Relaxed structures: CdCl2 on Bi2Te2S

In the stack, the two sheets are strained by up to about 3% to share a cell.

The stack (Bi6Cd4Cl8S3Te6), relaxed in r2SCAN+rVV10:
27
Lattice="7.5043 0 0 -3.7522 6.4989 0 0 0 27.5219" pbc="T T F"
Te 0.002 0.001 7.072
Te 3.754 2.168 7.071
Te 0.002 4.334 7.069
Bi 2.503 0.003 8.808
Bi -1.249 2.166 8.809
Bi 2.503 4.334 8.807
S 5.007 0.01 10.525
S 1.257 2.16 10.526
S 4.997 4.332 10.527
Bi 3.751 2.168 12.243
Bi 0.004 4.336 12.238
Bi -3.75 6.497 12.242
Te -1.243 2.182 13.976
Te 2.492 4.333 13.989
Te -1.244 6.487 13.984
Cl 5.931 1.23 17.597
Cl 2.177 1.268 17.584
Cl 0.303 4.499 17.562
Cl 4.077 4.501 17.573
Cd 0.311 0.167 19.075
Cd 4.054 0.165 19.072
Cd -1.565 3.418 19.068
Cd 2.184 3.426 19.066
Cl 0.306 2.339 20.558
Cl 4.06 2.337 20.557
Cl -1.566 5.587 20.561
Cl 2.184 5.578 20.56
